Relaxed structures from a DFT study of the etch step *AlH + *H → AlH2(g) (the Al is an adatom, and takes H from the terrace) on Al(111) with 8.2 H per nm² on its terrace

They can include metastable forms and reference structures, such as a clean host or a free molecule. Learned potentials proposed many of the starting structures, and made any amorphous part.

A slab (Al65H10), relaxed in r2SCAN+rVV10 with the first 32 atoms held:
75
Lattice="11.281 0 0 -5.6405 9.7696 0 0 0 22.5" pbc="T T F"
Al 0 1.628 6
Al 2.82 1.628 6
Al 5.641 1.628 6
Al 8.461 1.628 6
Al -1.41 4.071 6
Al 1.41 4.071 6
Al 4.23 4.071 6
Al 7.051 4.071 6
Al -2.82 6.513 6
Al 0 6.513 6
Al 2.82 6.513 6
Al 5.641 6.513 6
Al -4.23 8.956 6
Al -1.41 8.956 6
Al 1.41 8.956 6
Al 4.23 8.956 6
Al 1.41 0.814 8.303
Al 4.23 0.814 8.303
Al 7.051 0.814 8.303
Al 9.871 0.814 8.303
Al 0 3.257 8.303
Al 2.82 3.257 8.303
Al 5.64 3.257 8.303
Al 8.461 3.257 8.303
Al -1.41 5.699 8.303
Al 1.41 5.699 8.303
Al 4.23 5.699 8.303
Al 7.051 5.699 8.303
Al -2.82 8.141 8.303
Al 0 8.141 8.303
Al 2.82 8.141 8.303
Al 5.641 8.141 8.303
Al 8.461 0.033 10.529
Al -2.82 4.909 10.49
Al 1.397 7.299 10.546
Al 4.244 7.299 10.546
Al -1.396 2.436 10.648
Al 1.394 2.437 10.58
Al 4.246 2.437 10.58
Al 7.036 2.436 10.648
Al 0.018 4.876 10.585
Al 2.82 4.905 10.572
Al 5.623 4.876 10.585
Al -4.243 7.377 10.603
Al -1.397 7.377 10.603
Al 0.023 0.015 10.651
Al 5.617 0.015 10.65
Al -2.82 9.752 10.719
Al 2.82 1.779 12.743
Al -2.82 6.485 12.694
Al 1.487 8.886 12.693
Al 4.152 8.887 12.693
Al -1.463 4.153 12.83
Al 7.104 4.153 12.83
Al 8.46 1.712 12.948
Al 1.329 4.102 12.904
Al 4.312 4.103 12.904
Al 2.821 6.538 12.937
Al -0.086 6.564 12.927
Al 5.727 6.565 12.925
Al -0.033 1.526 13.057
Al 5.671 1.526 13.057
Al -4.202 8.975 13.252
Al -1.438 8.973 13.253
H -0.116 3.276 13.767
H 5.756 3.277 13.766
H 7.138 1.46 14.097
H 9.78 1.462 14.099
H -0.638 7.669 14.209
H 6.278 7.672 14.207
H 0.672 0.447 14.27
H 4.967 0.446 14.271
H -2.821 9.005 14.361
H 2.82 6.494 14.713
Al 2.82 4.777 14.992

A slab (Al65H10), relaxed in r2SCAN+rVV10 with the first 32 atoms held:
75
Lattice="11.281 0 0 -5.6405 9.7696 0 0 0 22.5" pbc="T T F"
Al 0 1.628 6
Al 2.82 1.628 6
Al 5.641 1.628 6
Al 8.461 1.628 6
Al -1.41 4.071 6
Al 1.41 4.071 6
Al 4.23 4.071 6
Al 7.051 4.071 6
Al -2.82 6.513 6
Al 0 6.513 6
Al 2.82 6.513 6
Al 5.641 6.513 6
Al -4.23 8.956 6
Al -1.41 8.956 6
Al 1.41 8.956 6
Al 4.23 8.956 6
Al 1.41 0.814 8.303
Al 4.23 0.814 8.303
Al 7.051 0.814 8.303
Al 9.871 0.814 8.303
Al 0 3.257 8.303
Al 2.82 3.257 8.303
Al 5.64 3.257 8.303
Al 8.461 3.257 8.303
Al -1.41 5.699 8.303
Al 1.41 5.699 8.303
Al 4.23 5.699 8.303
Al 7.051 5.699 8.303
Al -2.82 8.141 8.303
Al 0 8.141 8.303
Al 2.82 8.141 8.303
Al 5.641 8.141 8.303
Al 8.456 0.041 10.532
Al -2.825 4.915 10.49
Al 1.392 7.305 10.532
Al 4.252 7.313 10.538
Al 0.021 0.021 10.636
Al -1.399 2.442 10.645
Al 1.39 2.427 10.587
Al 4.234 2.445 10.594
Al 7.027 2.441 10.643
Al 0.025 4.872 10.583
Al 2.822 4.897 10.567
Al 5.6 4.873 10.596
Al -4.246 7.375 10.609
Al -1.384 7.369 10.612
Al 5.613 0.012 10.655
Al -2.817 9.73 10.701
Al 2.808 1.729 12.74
Al -2.814 6.478 12.7
Al 1.49 8.873 12.704
Al 4.159 8.905 12.684
Al -1.457 4.151 12.841
Al 7.081 4.166 12.824
Al 2.854 6.559 12.841
Al 8.453 1.722 12.934
Al 1.352 4.059 12.901
Al -0.055 6.544 12.932
Al 5.712 6.575 12.941
Al 5.638 1.49 13.048
Al 4.258 4.086 12.992
Al -0.035 1.508 13.054
Al -1.436 8.932 13.273
Al -4.203 8.96 13.269
H 5.766 3.217 13.708
H -0.108 3.241 13.761
H 7.126 1.414 14.06
H 9.764 1.435 14.085
H -0.637 7.622 14.224
H 6.281 7.655 14.231
H 0.655 0.429 14.281
H 4.971 0.404 14.282
H -2.824 8.992 14.38
H 4.099 4.143 14.767
Al 2.658 5.063 14.99

A slab (Al65H10), relaxed in r2SCAN+rVV10 with the first 32 atoms held:
75
Lattice="11.281 0 0 -5.6405 9.7696 0 0 0 22.5" pbc="T T F"
Al 0 1.628 6
Al 2.82 1.628 6
Al 5.641 1.628 6
Al 8.461 1.628 6
Al -1.41 4.071 6
Al 1.41 4.071 6
Al 4.23 4.071 6
Al 7.051 4.071 6
Al -2.82 6.513 6
Al 0 6.513 6
Al 2.82 6.513 6
Al 5.641 6.513 6
Al -4.23 8.956 6
Al -1.41 8.956 6
Al 1.41 8.956 6
Al 4.23 8.956 6
Al 1.41 0.814 8.303
Al 4.23 0.814 8.303
Al 7.051 0.814 8.303
Al 9.871 0.814 8.303
Al 0 3.257 8.303
Al 2.82 3.257 8.303
Al 5.64 3.257 8.303
Al 8.461 3.257 8.303
Al -1.41 5.699 8.303
Al 1.41 5.699 8.303
Al 4.23 5.699 8.303
Al 7.051 5.699 8.303
Al -2.82 8.141 8.303
Al 0 8.141 8.303
Al 2.82 8.141 8.303
Al 5.641 8.141 8.303
Al 8.461 0.027 10.518
Al 8.451 4.887 10.522
Al 1.391 7.306 10.548
Al 4.239 7.307 10.533
Al 0.021 0.017 10.638
Al 1.379 2.442 10.576
Al 4.232 2.437 10.554
Al 0.019 4.878 10.572
Al 2.818 4.906 10.582
Al 5.614 4.887 10.551
Al -4.247 7.373 10.617
Al -1.409 7.372 10.617
Al 5.612 0.023 10.671
Al 7.056 2.438 10.653
Al 9.869 2.44 10.68
Al -2.831 9.759 10.713
Al 2.806 1.787 12.733
Al -2.829 6.465 12.71
Al 1.494 8.895 12.699
Al 4.168 8.869 12.678
Al -1.419 4.178 12.827
Al 7.019 4.15 12.817
Al 1.357 4.118 12.9
Al 4.355 4.08 12.914
Al 2.838 6.525 12.945
Al -0.078 6.581 12.928
Al -0.039 1.539 13.041
Al 8.46 1.627 12.989
Al 5.719 6.577 12.951
Al 5.679 1.631 13.055
Al -4.21 8.968 13.242
Al -1.428 9.014 13.219
H -0.134 3.292 13.778
H 8.484 3.393 13.757
H 9.806 1.432 14.109
H 7.118 1.524 14.137
H 0.684 0.46 14.248
H 4.986 0.486 14.23
H -0.649 7.7 14.185
H 6.289 7.67 14.232
H -2.815 8.994 14.328
H 2.834 6.477 14.72
Al 2.855 4.756 14.994

A slab (Al64H8), relaxed in r2SCAN+rVV10 with the first 32 atoms held:
72
Lattice="11.281 0 0 -5.6405 9.7696 0 0 0 22.5" pbc="T T F"
Al 0 1.628 6
Al 2.82 1.628 6
Al 5.641 1.628 6
Al 8.461 1.628 6
Al -1.41 4.071 6
Al 1.41 4.071 6
Al 4.23 4.071 6
Al 7.051 4.071 6
Al -2.82 6.513 6
Al 0 6.513 6
Al 2.82 6.513 6
Al 5.641 6.513 6
Al -4.23 8.956 6
Al -1.41 8.956 6
Al 1.41 8.956 6
Al 4.23 8.956 6
Al 1.41 0.814 8.303
Al 4.23 0.814 8.303
Al 7.051 0.814 8.303
Al 9.871 0.814 8.303
Al 0 3.257 8.303
Al 2.82 3.257 8.303
Al 5.64 3.257 8.303
Al 8.461 3.257 8.303
Al -1.41 5.699 8.303
Al 1.41 5.699 8.303
Al 4.23 5.699 8.303
Al 7.051 5.699 8.303
Al -2.82 8.141 8.303
Al 0 8.141 8.303
Al 2.82 8.141 8.303
Al 5.641 8.141 8.303
Al 8.461 0.032 10.535
Al 8.46 4.877 10.541
Al 1.387 7.32 10.543
Al 4.253 7.321 10.542
Al 1.396 2.437 10.551
Al 4.242 2.434 10.554
Al 0.021 4.889 10.554
Al 2.82 4.902 10.589
Al 5.618 4.89 10.554
Al -1.4 7.365 10.65
Al 0.012 0.03 10.662
Al 5.628 0.027 10.66
Al 7.055 2.443 10.656
Al 9.866 2.443 10.658
Al -4.242 7.367 10.653
Al -2.821 9.761 10.695
Al 2.813 1.798 12.739
Al -2.821 6.406 12.747
Al 1.488 8.878 12.719
Al 4.154 8.88 12.719
Al -1.332 4.128 12.846
Al 6.968 4.132 12.845
Al 1.379 4.108 12.901
Al 4.254 4.104 12.9
Al 2.821 6.464 12.872
Al -0.008 1.636 13.038
Al 5.646 1.639 13.032
Al 8.455 1.64 12.998
Al -0.026 6.555 12.982
Al 5.664 6.554 12.985
Al -4.248 8.963 13.192
Al -1.408 8.964 13.178
H 8.457 3.348 13.728
H 7.087 1.407 14.094
H 9.82 1.397 14.09
H 0.705 0.487 14.203
H 4.919 0.492 14.185
H -0.635 7.671 14.215
H 6.279 7.659 14.226
H -2.824 8.94 14.243

A slab (Al64H8), relaxed in r2SCAN+rVV10 with the first 32 atoms held:
72
Lattice="11.281 0 0 -5.6405 9.7696 0 0 0 22.5" pbc="T T F"
Al 0 1.628 6
Al 2.82 1.628 6
Al 5.641 1.628 6
Al 8.461 1.628 6
Al -1.41 4.071 6
Al 1.41 4.071 6
Al 4.23 4.071 6
Al 7.051 4.071 6
Al -2.82 6.513 6
Al 0 6.513 6
Al 2.82 6.513 6
Al 5.641 6.513 6
Al -4.23 8.956 6
Al -1.41 8.956 6
Al 1.41 8.956 6
Al 4.23 8.956 6
Al 1.41 0.814 8.303
Al 4.23 0.814 8.303
Al 7.051 0.814 8.303
Al 9.871 0.814 8.303
Al 0 3.257 8.303
Al 2.82 3.257 8.303
Al 5.64 3.257 8.303
Al 8.461 3.257 8.303
Al -1.41 5.699 8.303
Al 1.41 5.699 8.303
Al 4.23 5.699 8.303
Al 7.051 5.699 8.303
Al -2.82 8.141 8.303
Al 0 8.141 8.303
Al 2.82 8.141 8.303
Al 5.641 8.141 8.303
Al 4.224 2.462 10.533
Al 0.011 4.888 10.549
Al 2.826 4.934 10.545
Al 0.002 0.031 10.579
Al 2.81 0.033 10.602
Al 8.468 0.023 10.634
Al 7.077 2.442 10.598
Al -2.816 4.886 10.567
Al 5.646 4.943 10.563
Al 4.238 7.3 10.569
Al 7.043 7.324 10.59
Al -1.387 7.374 10.597
Al 1.444 7.355 10.603
Al 5.664 0.016 10.689
Al 1.403 2.447 10.652
Al -1.395 2.457 10.665
Al 5.538 1.803 12.799
Al -1.4 4.146 12.85
Al 1.472 4.149 12.808
Al 7.005 4.116 12.83
Al 4.192 4.186 12.812
Al 0.02 6.474 12.791
Al 4.274 8.795 12.767
Al -4.216 8.878 12.818
Al -2.77 6.524 12.861
Al 0.015 1.622 12.982
Al 8.505 1.624 12.956
Al 2.793 1.697 12.952
Al 1.413 8.986 13.011
Al -1.394 9.053 13.006
Al 5.683 6.476 13.348
Al 2.77 6.548 13.377
H -0.029 3.338 13.774
H 8.524 3.302 13.797
H 7.496 0.667 14.026
H 9.907 1.29 14.028
H 1.413 1.42 14.092
H -0.043 8.95 14.15
H 2.672 6.525 14.987
H 5.841 6.518 14.952

A slab (Al64H8), relaxed in r2SCAN+rVV10 with the first 32 atoms held:
72
Lattice="11.281 0 0 -5.6405 9.7696 0 0 0 22.5" pbc="T T F"
Al 0 1.628 6
Al 2.82 1.628 6
Al 5.641 1.628 6
Al 8.461 1.628 6
Al -1.41 4.071 6
Al 1.41 4.071 6
Al 4.23 4.071 6
Al 7.051 4.071 6
Al -2.82 6.513 6
Al 0 6.513 6
Al 2.82 6.513 6
Al 5.641 6.513 6
Al -4.23 8.956 6
Al -1.41 8.956 6
Al 1.41 8.956 6
Al 4.23 8.956 6
Al 1.41 0.814 8.303
Al 4.23 0.814 8.303
Al 7.051 0.814 8.303
Al 9.871 0.814 8.303
Al 0 3.257 8.303
Al 2.82 3.257 8.303
Al 5.64 3.257 8.303
Al 8.461 3.257 8.303
Al -1.41 5.699 8.303
Al 1.41 5.699 8.303
Al 4.23 5.699 8.303
Al 7.051 5.699 8.303
Al -2.82 8.141 8.303
Al 0 8.141 8.303
Al 2.82 8.141 8.303
Al 5.641 8.141 8.303
Al 2.817 9.759 10.516
Al -1.403 2.433 10.561
Al 1.408 2.416 10.605
Al 4.255 2.446 10.574
Al 0 4.893 10.56
Al 2.803 4.878 10.567
Al 5.665 4.855 10.553
Al 1.384 7.32 10.594
Al 4.235 7.316 10.566
Al -2.84 9.76 10.576
Al -0.007 9.763 10.579
Al 7.055 2.454 10.655
Al -2.815 4.902 10.695
Al -4.201 7.305 10.709
Al -1.431 7.311 10.713
Al -5.617 9.746 10.656
Al 8.524 1.521 12.843
Al -1.315 3.935 12.794
Al 4.15 4.139 12.825
Al 5.51 6.454 12.796
Al 4.144 8.916 12.83
Al -1.377 9.106 12.819
Al 0.036 1.534 12.934
Al 2.939 1.717 12.86
Al 5.736 1.671 12.925
Al 1.396 4.04 12.92
Al 2.728 6.519 12.859
Al 1.429 8.979 12.874
Al -0.048 6.461 13.017
Al 7.073 4.134 13.067
Al -4.167 8.9 13.083
Al -2.797 6.494 13.196
H 8.546 3.12 13.744
H 5.495 8.105 13.757
H 0.052 8.242 13.798
H 0.865 0.464 14.123
H 6.179 2.969 14.1
H -1.316 6.476 14.241
H 7.765 5.247 14.261
H -3.545 7.723 14.258

A slab (Al64H8), relaxed in r2SCAN+rVV10 with the first 32 atoms held:
72
Lattice="11.281 0 0 -5.6405 9.7696 0 0 0 22.5" pbc="T T F"
Al 0 1.628 6
Al 2.82 1.628 6
Al 5.641 1.628 6
Al 8.461 1.628 6
Al -1.41 4.071 6
Al 1.41 4.071 6
Al 4.23 4.071 6
Al 7.051 4.071 6
Al -2.82 6.513 6
Al 0 6.513 6
Al 2.82 6.513 6
Al 5.641 6.513 6
Al -4.23 8.956 6
Al -1.41 8.956 6
Al 1.41 8.956 6
Al 4.23 8.956 6
Al 1.41 0.814 8.303
Al 4.23 0.814 8.303
Al 7.051 0.814 8.303
Al 9.871 0.814 8.303
Al 0 3.257 8.303
Al 2.82 3.257 8.303
Al 5.64 3.257 8.303
Al 8.461 3.257 8.303
Al -1.41 5.699 8.303
Al 1.41 5.699 8.303
Al 4.23 5.699 8.303
Al 7.051 5.699 8.303
Al -2.82 8.141 8.303
Al 0 8.141 8.303
Al 2.82 8.141 8.303
Al 5.641 8.141 8.303
Al 1.371 2.439 10.55
Al 2.832 4.88 10.531
Al 5.6 4.873 10.529
Al 1.379 7.3 10.541
Al 5.623 0.015 10.572
Al 8.433 0.025 10.568
Al 7.03 2.434 10.609
Al 4.212 2.478 10.578
Al -0.017 4.894 10.578
Al 8.452 4.862 10.575
Al -1.396 7.3 10.595
Al 4.235 7.342 10.569
Al -4.239 7.374 10.622
Al -2.861 9.765 10.619
Al 9.848 2.418 10.678
Al 5.636 9.76 10.664
Al 1.516 4.129 12.745
Al 2.825 1.698 12.837
Al 6.961 4.124 12.799
Al -2.832 6.489 12.83
Al 2.832 6.481 12.787
Al 5.606 6.476 12.822
Al 1.377 8.801 12.76
Al -1.368 8.965 12.847
Al 0.036 1.648 12.913
Al 8.321 1.572 12.903
Al 5.594 1.676 12.896
Al -1.37 4.036 12.913
Al 4.12 8.952 12.865
Al -4.177 9.019 13.202
Al -0.018 6.443 13.252
Al 4.243 4.088 13.382
H 8.377 3.239 13.713
H 5.386 8.051 13.745
H 9.643 0.741 13.84
H 6.953 1.332 14.026
H -0.562 2.863 14.054
H -4.039 9.012 14.808
H 0 6.462 14.865
H 4.175 4.11 14.991

A slab (Al64H8), relaxed in r2SCAN+rVV10 with the first 32 atoms held:
72
Lattice="11.281 0 0 -5.6405 9.7696 0 0 0 22.5" pbc="T T F"
Al 0 1.628 6
Al 2.82 1.628 6
Al 5.641 1.628 6
Al 8.461 1.628 6
Al -1.41 4.071 6
Al 1.41 4.071 6
Al 4.23 4.071 6
Al 7.051 4.071 6
Al -2.82 6.513 6
Al 0 6.513 6
Al 2.82 6.513 6
Al 5.641 6.513 6
Al -4.23 8.956 6
Al -1.41 8.956 6
Al 1.41 8.956 6
Al 4.23 8.956 6
Al 1.41 0.814 8.303
Al 4.23 0.814 8.303
Al 7.051 0.814 8.303
Al 9.871 0.814 8.303
Al 0 3.257 8.303
Al 2.82 3.257 8.303
Al 5.64 3.257 8.303
Al 8.461 3.257 8.303
Al -1.41 5.699 8.303
Al 1.41 5.699 8.303
Al 4.23 5.699 8.303
Al 7.051 5.699 8.303
Al -2.82 8.141 8.303
Al 0 8.141 8.303
Al 2.82 8.141 8.303
Al 5.641 8.141 8.303
Al -0.007 0.048 10.545
Al 2.81 0.002 10.545
Al 5.65 0.009 10.547
Al -1.382 2.439 10.585
Al 4.2 2.448 10.604
Al 7.054 2.446 10.602
Al -2.813 4.897 10.573
Al 2.801 4.853 10.587
Al 5.653 4.887 10.567
Al -4.222 7.326 10.592
Al -1.403 7.339 10.62
Al 4.251 7.328 10.567
Al 2.809 9.757 10.571
Al 1.366 2.44 10.693
Al -0.006 4.924 10.672
Al 1.423 7.336 10.67
Al -1.423 3.962 12.837
Al 4.35 4.103 12.839
Al 2.946 6.414 12.839
Al -4.26 8.948 12.829
Al 4.233 8.914 12.811
Al -1.481 9.104 12.765
Al 8.437 1.577 12.866
Al 2.764 1.657 12.932
Al 5.627 1.661 12.918
Al 7.103 4.08 12.917
Al -2.788 6.474 12.944
Al 5.712 6.522 12.864
Al -0.015 6.672 12.939
Al 1.364 8.994 12.945
Al 1.379 4.04 12.983
Al -0.064 1.446 13.141
H 1.453 5.723 13.757
H 2.902 8.029 13.753
H -2.84 8.175 13.769
H -0.102 3.939 13.993
H -1.361 6.255 14.037
H 2.278 2.967 14.092
H 0.647 7.887 14.117
H -0.007 1.59 14.749

A slab (Al64H8), relaxed in r2SCAN+rVV10 with the first 32 atoms held:
72
Lattice="11.281 0 0 -5.6405 9.7696 0 0 0 22.5" pbc="T T F"
Al 0 1.628 6
Al 2.82 1.628 6
Al 5.641 1.628 6
Al 8.461 1.628 6
Al -1.41 4.071 6
Al 1.41 4.071 6
Al 4.23 4.071 6
Al 7.051 4.071 6
Al -2.82 6.513 6
Al 0 6.513 6
Al 2.82 6.513 6
Al 5.641 6.513 6
Al -4.23 8.956 6
Al -1.41 8.956 6
Al 1.41 8.956 6
Al 4.23 8.956 6
Al 1.41 0.814 8.303
Al 4.23 0.814 8.303
Al 7.051 0.814 8.303
Al 9.871 0.814 8.303
Al 0 3.257 8.303
Al 2.82 3.257 8.303
Al 5.64 3.257 8.303
Al 8.461 3.257 8.303
Al -1.41 5.699 8.303
Al 1.41 5.699 8.303
Al 4.23 5.699 8.303
Al 7.051 5.699 8.303
Al -2.82 8.141 8.303
Al 0 8.141 8.303
Al 2.82 8.141 8.303
Al 5.641 8.141 8.303
Al 1.435 2.465 10.533
Al 7.053 2.483 10.522
Al -0.007 4.93 10.548
Al 8.447 4.867 10.532
Al 2.803 0.022 10.644
Al 5.621 0.003 10.602
Al -1.392 2.436 10.576
Al 4.218 2.455 10.623
Al 2.839 4.896 10.561
Al 5.671 4.877 10.594
Al -1.391 7.334 10.609
Al 1.366 7.329 10.615
Al -4.215 7.363 10.573
Al 4.238 7.371 10.625
Al 2.869 9.758 10.583
Al 5.618 9.768 10.619
Al 1.312 4.116 12.741
Al 5.731 1.676 12.777
Al 8.448 1.656 12.819
Al -1.456 4.029 12.779
Al -2.827 6.39 12.764
Al 2.779 6.456 12.845
Al 5.687 6.481 12.849
Al 1.467 8.986 12.811
Al 0.073 1.652 12.863
Al 2.783 1.736 12.914
Al 4.255 4.05 12.923
Al -1.546 8.939 12.922
Al -4.268 8.995 12.919
Al -0.068 6.449 13.228
Al 4.24 8.852 13.282
Al 7.049 4.039 13.375
H 4.309 0.822 13.689
H 9.894 1.033 13.725
H -0.046 8.454 13.733
H 3.383 2.953 14.077
H -2.923 8.768 14.069
H -0.056 6.365 14.837
H 4.18 8.743 14.888
H 7.062 4.085 14.985

A slab (Al65H10), relaxed in r2SCAN+rVV10 with the first 32 atoms held:
75
Lattice="11.281 0 0 -5.6405 9.7696 0 0 0 22.5" pbc="T T F"
Al 0 1.628 6
Al 2.82 1.628 6
Al 5.641 1.628 6
Al 8.461 1.628 6
Al -1.41 4.071 6
Al 1.41 4.071 6
Al 4.23 4.071 6
Al 7.051 4.071 6
Al -2.82 6.513 6
Al 0 6.513 6
Al 2.82 6.513 6
Al 5.641 6.513 6
Al -4.23 8.956 6
Al -1.41 8.956 6
Al 1.41 8.956 6
Al 4.23 8.956 6
Al 1.41 0.814 8.303
Al 4.23 0.814 8.303
Al 7.051 0.814 8.303
Al 9.871 0.814 8.303
Al 0 3.257 8.303
Al 2.82 3.257 8.303
Al 5.64 3.257 8.303
Al 8.461 3.257 8.303
Al -1.41 5.699 8.303
Al 1.41 5.699 8.303
Al 4.23 5.699 8.303
Al 7.051 5.699 8.303
Al -2.82 8.141 8.303
Al 0 8.141 8.303
Al 2.82 8.141 8.303
Al 5.641 8.141 8.303
Al -4.24 7.348 10.515
Al 2.822 9.755 10.522
Al 0.009 0 10.558
Al 4.231 2.447 10.603
Al 7.058 2.448 10.597
Al -1.415 2.458 10.583
Al 1.368 2.482 10.557
Al 2.819 4.883 10.571
Al 5.61 4.864 10.623
Al 8.437 4.863 10.585
Al 4.27 7.327 10.565
Al 2.835 0.001 10.689
Al -0.024 4.92 10.686
Al 1.38 7.312 10.654
Al -1.385 7.367 10.672
Al -0.02 9.743 10.727
Al -2.894 6.498 12.707
Al 8.47 1.485 12.825
Al 2.649 1.807 12.802
Al 2.996 6.529 12.763
Al -0.063 1.576 12.873
Al -1.546 4.012 12.896
Al 7.002 4.037 12.919
Al 1.576 8.903 12.886
Al 4.313 8.929 12.864
Al 5.67 1.569 13.001
Al 1.348 4.261 12.955
Al 5.753 6.536 12.956
Al -4.224 9.004 12.985
Al 4.222 4.006 13.051
Al -1.576 9.048 13.213
Al -0.021 6.755 13.258
H -1.541 5.664 13.68
H -0.137 3.369 13.806
H 8.364 3.781 14.056
H 4.927 0.512 14.214
H 0.767 5.502 14.178
H 1.064 7.94 14.196
H -1.054 7.778 14.289
H -3.057 9.083 14.286
H 4.221 4.191 14.825
Al 4.271 5.895 14.996
H 4.034 6.264 16.518

A slab (Al65H10), relaxed in r2SCAN+rVV10 with the first 32 atoms held:
75
Lattice="11.281 0 0 -5.6405 9.7696 0 0 0 22.5" pbc="T T F"
Al 0 1.628 6
Al 2.82 1.628 6
Al 5.641 1.628 6
Al 8.461 1.628 6
Al -1.41 4.071 6
Al 1.41 4.071 6
Al 4.23 4.071 6
Al 7.051 4.071 6
Al -2.82 6.513 6
Al 0 6.513 6
Al 2.82 6.513 6
Al 5.641 6.513 6
Al -4.23 8.956 6
Al -1.41 8.956 6
Al 1.41 8.956 6
Al 4.23 8.956 6
Al 1.41 0.814 8.303
Al 4.23 0.814 8.303
Al 7.051 0.814 8.303
Al 9.871 0.814 8.303
Al 0 3.257 8.303
Al 2.82 3.257 8.303
Al 5.64 3.257 8.303
Al 8.461 3.257 8.303
Al -1.41 5.699 8.303
Al 1.41 5.699 8.303
Al 4.23 5.699 8.303
Al 7.051 5.699 8.303
Al -2.82 8.141 8.303
Al 0 8.141 8.303
Al 2.82 8.141 8.303
Al 5.641 8.141 8.303
Al 0.009 0.001 10.535
Al 7.03 7.33 10.518
Al 2.838 9.754 10.508
Al 2.844 0.032 10.578
Al -1.399 2.47 10.554
Al 1.38 2.48 10.565
Al 7.065 2.464 10.637
Al 2.806 4.865 10.58
Al 8.443 4.879 10.609
Al 4.257 7.308 10.559
Al 4.251 2.439 10.676
Al 5.606 4.848 10.653
Al -0.016 4.918 10.697
Al 1.386 7.302 10.662
Al -1.383 7.357 10.652
Al 0.001 9.742 10.677
Al -2.88 6.571 12.749
Al -0.055 1.532 12.808
Al 8.536 1.493 12.776
Al 2.973 6.55 12.787
Al 4.319 8.902 12.828
Al -4.219 8.963 12.847
Al 2.613 1.744 12.866
Al 5.741 6.512 12.948
Al 1.6 8.947 12.889
Al 5.755 1.573 12.98
Al -1.549 4.025 12.952
Al 4.047 4.037 13.002
Al 7.024 4.106 12.977
Al 1.25 4.212 13.005
Al -1.523 9.067 12.998
Al -0.003 6.829 13.235
H -1.511 5.769 13.667
H 6.134 2.944 14.03
H -0.2 3.686 14.01
H 4.849 0.557 14.091
H 8.377 3.918 14.116
H 0.843 5.629 14.125
H -1.078 7.907 14.21
H 1.061 8.021 14.21
H 4.206 4.147 14.763
Al 4.298 5.845 14.988
H 4.043 6.161 16.522

A slab (Al65H10), relaxed in r2SCAN+rVV10 with the first 32 atoms held:
75
Lattice="11.281 0 0 -5.6405 9.7696 0 0 0 22.5" pbc="T T F"
Al 0 1.628 6
Al 2.82 1.628 6
Al 5.641 1.628 6
Al 8.461 1.628 6
Al -1.41 4.071 6
Al 1.41 4.071 6
Al 4.23 4.071 6
Al 7.051 4.071 6
Al -2.82 6.513 6
Al 0 6.513 6
Al 2.82 6.513 6
Al 5.641 6.513 6
Al -4.23 8.956 6
Al -1.41 8.956 6
Al 1.41 8.956 6
Al 4.23 8.956 6
Al 1.41 0.814 8.303
Al 4.23 0.814 8.303
Al 7.051 0.814 8.303
Al 9.871 0.814 8.303
Al 0 3.257 8.303
Al 2.82 3.257 8.303
Al 5.64 3.257 8.303
Al 8.461 3.257 8.303
Al -1.41 5.699 8.303
Al 1.41 5.699 8.303
Al 4.23 5.699 8.303
Al 7.051 5.699 8.303
Al -2.82 8.141 8.303
Al 0 8.141 8.303
Al 2.82 8.141 8.303
Al 5.641 8.141 8.303
Al 7.042 7.3 10.534
Al -5.624 9.749 10.537
Al -1.388 2.432 10.588
Al 4.237 2.448 10.608
Al 1.401 2.458 10.584
Al 2.831 4.874 10.561
Al 5.619 4.85 10.599
Al 8.463 4.853 10.56
Al 4.265 7.305 10.568
Al 0.021 9.73 10.65
Al -2.787 9.765 10.576
Al 2.828 9.75 10.566
Al 7.076 2.404 10.682
Al -0.007 4.911 10.685
Al -1.374 7.313 10.702
Al 1.375 7.285 10.653
Al 0.073 1.517 12.83
Al 6.938 4.096 12.837
Al -2.889 6.454 12.811
Al 2.957 6.554 12.774
Al -4.203 8.906 12.848
Al 8.627 1.542 12.874
Al 2.778 1.649 12.892
Al -1.507 3.995 12.877
Al 5.706 6.531 12.944
Al 1.549 8.918 12.921
Al 4.297 8.934 12.853
Al 5.614 1.601 12.966
Al 4.064 4.063 12.976
Al 1.335 4.183 12.957
Al -1.481 8.976 12.973
Al 0.015 6.706 13.277
H 7.177 0.847 13.781
H -0.067 3.297 13.772
H -1.52 5.605 13.772
H 6.257 2.939 14.012
H 8.878 2.912 14.007
H 0.802 5.442 14.188
H -1.085 7.833 14.234
H 1.063 7.93 14.229
H 4.221 4.163 14.753
Al 4.25 5.859 14.983
H 3.994 6.183 16.514
